Relaxed structures from a DFT study of interstitial Cl in amorphous In-Ga-Zn oxide (In:Ga:Zn = 2:3:1)

They can include metastable forms and reference structures, such as a clean host or a free molecule. Learned potentials proposed many of the starting structures, and made any amorphous part.

A periodic cell (ClGa36In24O102Zn12, charge -1), relaxed in r2SCAN:
175
Lattice="12.9451 0 0 0 12.9451 0 0 0 12.9451" pbc="T T T"
Ga 3.461 9.182 0.031
In 12.929 3.492 0.227
O 0.259 1.325 0.342
In 2.828 5.775 0.347
O 10.221 9.191 0.336
O 5.662 0.184 0.417
Zn 4.986 3.403 0.37
O 11.94 5.342 0.44
In 7.752 0.292 0.638
O 0.63 11.581 0.553
O 6.909 3.363 0.654
Ga 12.693 6.978 0.75
O 9.242 1.854 0.969
O 6.498 6.423 1.031
O 1.689 4.141 1.126
In 1.942 0.782 1.443
O 12.904 9.229 1.441
O 3.836 2.161 1.496
O 6.901 9.29 1.512
O 4.198 4.809 1.642
O 1.447 6.965 1.569
In 8.108 7.574 1.722
In 11.075 1.168 1.801
O 3.068 9.474 1.865
O 8.906 5.297 1.976
Ga 10.93 8.969 2.037
O 8.463 11.794 1.985
O 11.83 3.079 2.076
Ga 7.837 2.824 2.169
O 11.588 7.203 2.238
Ga 12.817 11.247 2.252
In 5.126 0.668 2.419
Ga 2.898 3.581 2.424
In 10.945 5.108 2.376
Ga 1.457 8.713 2.547
O 11.082 10.76 2.53
O 7.105 1.209 2.568
Zn 5.541 5.839 2.688
Ga 7.157 10.659 2.682
O 12.745 0.091 2.792
O 3.127 12.586 2.752
Ga 3.772 10.816 2.928
O 9.419 8.499 3.034
O 5.5 11.456 2.99
O 1.828 2.124 3.204
O 6.517 4.159 3.447
Zn 0.954 5.953 3.358
O 0.972 10.371 3.423
O 8.956 3.344 3.596
Zn 0.113 3.051 3.658
O 7.305 6.734 3.742
In 9.695 11.771 3.746
O 10.412 0.793 3.806
Ga 8.247 5.122 3.813
O 2.333 4.691 3.872
O 12.379 4.883 3.954
O 1.19 7.735 4.108
O 4.584 6.511 4.289
O 8.167 10.516 4.258
O 4.842 1.657 4.353
O 9.867 5.922 4.569
O 3.292 10.26 4.645
Ga 12.321 0.183 4.664
In 2.771 0.916 4.712
Ga 9.712 7.777 4.68
Ga 5.637 3.298 4.779
In 9.16 1.948 5.113
Ga 1.563 10.803 5.083
O 12.616 1.916 5.191
Ga 3.37 5.482 5.162
O 5.912 9.261 5.21
O 11.27 8.691 5.256
O 11.269 11.728 5.286
O 1.14 12.555 5.294
O 7.976 0.272 5.484
In 6.14 7.201 5.484
Ga 0.098 8.099 5.524
O 4.379 4.077 5.849
Ga 4.699 10.603 5.828
In 11.388 5.031 5.91
Ga 7.543 9.932 5.854
O 4.058 12.549 5.852
O 8.415 8.122 6.021
In 5.932 0.631 6.112
O 6.868 2.689 6.069
O 10.155 3.332 6.271
O 0.808 9.685 6.396
O 12.786 6.627 6.51
O 6.38 11.377 6.469
O 2.363 1.949 6.599
O 7.455 5.44 6.579
Ga 0.559 2.371 6.743
O 2.689 6.176 6.741
In 11.202 10.259 6.715
O 0.202 4.143 6.855
O 8.981 10.642 7.093
Ga 8.407 12.481 7.153
Ga 8.552 6.703 7.35
O 9.864 0.624 7.42
Ga 6.876 3.919 7.492
O 10.278 6.098 7.486
O 5.517 7.403 7.451
O 4.078 10.359 7.548
Zn 3.154 0.302 7.59
Zn 3.669 3.219 7.57
Ga 1.129 5.568 7.616
O 4.833 1.399 7.809
Zn 4.198 6.09 8.027
O 12.757 1.53 8.182
In 10.04 2.602 8.186
In 2.108 10.024 8.211
O 11.02 8.776 8.319
O 5.295 4.231 8.418
Zn 5.671 11.166 8.353
O 2 12.04 8.431
O 7.126 12.867 8.434
O 11.807 11.356 8.52
O 8.068 3.163 8.736
Ga 11.415 6.891 8.697
Zn 0.3 12.695 8.738
O 2.394 4.454 8.751
O 8.122 7.597 8.876
O 0.257 6.462 9.062
In 8.886 9.535 9.065
Zn 10.484 12.722 9.085
O 11.265 3.995 9.19
In 6.076 7.977 9.412
O 6.847 10.095 9.401
O 0.597 9.293 9.518
Ga 4.965 1.374 9.662
O 3.157 1.657 9.746
Cl 3.455 8.738 9.841
Ga 11.827 9.906 9.763
O 4.712 6.342 9.895
O 10.535 1.427 10.016
O 9.376 11.475 10.027
In 12.433 2.426 10.055
Ga 5.259 4.612 10.35
In 7.431 12.235 10.4
Ga 7.718 2.718 10.526
O 10.708 6.428 10.469
O 5.264 12.643 10.475
O 5.882 2.718 10.568
Ga 2.337 4.362 10.579
In 1.141 7.608 10.649
O 0.413 0.419 10.693
O 10.232 9.194 10.697
Ga 10.545 4.62 10.78
Ga 2.068 1.252 11.104
O 1.222 2.983 11.203
O 8.894 3.928 11.333
O 8.076 1.11 11.399
O 6.455 5.379 11.534
O 1.672 5.828 11.526
O 6.441 8.343 11.48
O 12.129 10.858 11.466
O 3.881 4.196 11.647
O 11.392 3.218 11.793
Ga 10.381 7.748 11.881
Zn 9.965 1.725 11.951
O 12.387 7.943 12.099
O 1.828 9.077 12.167
In 9.918 10.92 12.156
Ga 4.516 12.353 12.186
Ga 5.748 6.909 12.334
O 7.814 11.371 12.291
Ga 12.63 12.685 12.287
O 2.867 0.254 12.422
Ga 0.239 9.817 12.637
Zn 6.548 9.882 12.629
O 4.611 10.545 12.566
O 9.041 6.881 12.78
O 10.829 12.87 12.806
In 7.995 5.045 12.928
O 4.05 7.434 12.863

A periodic cell (ClGa36In24O102Zn12, charge -1), relaxed in HSE06:
175
Lattice="12.9451 0 0 0 12.9451 0 0 0 12.9451" pbc="T T T"
In 7.997 5.059 0.011
Ga 3.457 9.179 0.012
In 12.93 3.469 0.23
O 0.349 1.328 0.322
In 2.813 5.779 0.326
O 10.233 9.204 0.332
O 5.666 0.153 0.437
Zn 5.002 3.441 0.375
O 11.969 5.326 0.454
O 0.63 11.569 0.544
In 7.746 0.286 0.657
O 6.922 3.384 0.686
Ga 12.706 6.974 0.74
O 9.228 1.837 0.985
O 6.504 6.45 1.046
O 1.702 4.123 1.091
In 2.022 0.834 1.419
O 12.923 9.218 1.417
O 3.86 2.179 1.507
O 6.928 9.31 1.516
O 4.187 4.832 1.622
O 1.454 6.963 1.553
In 8.101 7.588 1.745
In 11.029 1.162 1.841
O 3.081 9.481 1.848
O 8.927 5.271 1.99
Ga 10.943 8.955 2.023
O 8.479 11.804 1.998
O 11.823 3.052 2.06
Ga 7.838 2.816 2.185
O 11.599 7.197 2.221
Ga 12.83 11.257 2.239
In 5.13 0.669 2.428
Ga 2.897 3.605 2.414
In 10.96 5.108 2.356
Ga 1.466 8.719 2.521
O 11.112 10.729 2.543
O 7.094 1.207 2.563
Zn 5.541 5.838 2.692
Ga 7.164 10.679 2.684
O 3.14 12.598 2.737
O 12.688 0.089 2.789
Ga 3.775 10.822 2.925
O 9.44 8.486 3.034
O 5.502 11.457 2.978
O 1.845 2.133 3.2
Zn 0.94 5.967 3.375
O 1.007 10.389 3.389
O 6.511 4.172 3.467
Zn 0.105 3.029 3.645
O 8.929 3.327 3.625
In 9.728 11.734 3.737
O 10.376 0.771 3.83
Ga 8.257 5.119 3.818
O 7.323 6.736 3.754
O 2.345 4.721 3.853
O 12.368 4.865 3.934
O 1.171 7.761 4.082
O 4.601 6.511 4.303
O 8.172 10.53 4.261
O 4.841 1.663 4.354
O 9.869 5.921 4.586
O 3.309 10.275 4.645
Ga 12.326 0.168 4.665
In 2.769 0.924 4.71
Ga 9.716 7.774 4.685
Ga 5.634 3.306 4.791
In 9.16 1.94 5.133
Ga 1.572 10.798 5.061
O 12.621 1.9 5.188
Ga 3.375 5.487 5.162
O 5.911 9.275 5.238
O 11.265 8.696 5.281
O 11.275 11.717 5.293
O 1.149 12.549 5.259
O 7.936 0.31 5.517
In 6.147 7.219 5.48
Ga 0.098 8.112 5.517
O 4.358 4.07 5.842
O 4.053 12.559 5.844
In 11.391 5.026 5.906
Ga 7.541 9.947 5.855
Ga 4.695 10.613 5.859
O 8.418 8.13 6.018
In 5.906 0.648 6.105
O 6.838 2.703 6.093
O 10.167 3.317 6.28
O 12.818 6.602 6.438
O 0.834 9.682 6.377
O 6.383 11.394 6.475
O 2.349 1.942 6.594
O 7.463 5.436 6.603
Ga 0.547 2.368 6.745
O 2.7 6.171 6.74
In 11.168 10.262 6.725
O 0.194 4.138 6.858
O 8.969 10.652 7.1
Ga 8.369 12.486 7.158
Ga 8.56 6.706 7.338
O 9.822 0.635 7.432
O 5.56 7.4 7.449
Ga 6.868 3.924 7.51
O 10.29 6.112 7.473
Zn 3.143 0.297 7.587
Zn 3.658 3.221 7.569
Ga 1.122 5.579 7.596
O 4.074 10.399 7.581
O 4.83 1.376 7.818
Zn 4.218 6.11 8.034
O 12.759 1.533 8.19
In 10.019 2.606 8.194
In 2.078 10.027 8.201
O 10.993 8.787 8.327
O 5.282 4.219 8.428
Zn 5.692 11.177 8.371
O 1.972 12.03 8.406
O 11.782 11.361 8.516
O 7.123 12.837 8.474
O 2.387 4.48 8.748
Ga 11.373 6.898 8.723
O 8.062 3.171 8.756
Zn 0.286 12.693 8.753
O 8.164 7.596 8.874
O 0.22 6.481 9.025
In 8.887 9.543 9.071
Zn 10.459 12.727 9.079
O 11.239 3.982 9.206
In 6.137 7.962 9.408
O 6.853 10.06 9.394
O 0.559 9.315 9.524
Cl 3.316 8.475 9.606
Ga 4.963 1.367 9.668
O 3.157 1.632 9.751
Ga 11.803 9.924 9.77
O 4.821 6.345 9.896
O 10.529 1.43 10.016
O 9.375 11.472 10.043
In 12.416 2.422 10.052
Ga 5.262 4.598 10.358
In 7.449 12.254 10.429
Ga 7.719 2.728 10.546
O 10.696 6.422 10.489
O 5.288 12.65 10.493
O 5.886 2.71 10.567
Ga 2.314 4.372 10.568
In 1.095 7.605 10.622
O 0.407 0.418 10.701
O 10.222 9.194 10.702
Ga 10.536 4.61 10.793
Ga 2.057 1.256 11.107
O 1.205 2.985 11.169
O 8.082 1.122 11.416
O 8.884 3.946 11.353
O 1.659 5.841 11.511
O 6.446 8.326 11.482
O 12.111 10.863 11.477
O 3.862 4.202 11.615
O 6.419 5.329 11.609
O 11.393 3.211 11.799
Ga 10.373 7.757 11.893
Zn 9.974 1.713 11.964
O 12.386 7.936 12.096
O 1.844 9.102 12.107
In 9.933 10.927 12.159
Ga 4.528 12.344 12.186
Ga 5.743 6.901 12.336
O 7.834 11.377 12.3
Ga 12.648 12.698 12.309
O 2.893 0.266 12.41
O 4.612 10.528 12.519
Ga 0.254 9.82 12.619
Zn 6.556 9.874 12.626
O 9.051 6.886 12.818
O 4.041 7.43 12.841
O 10.853 12.887 12.832
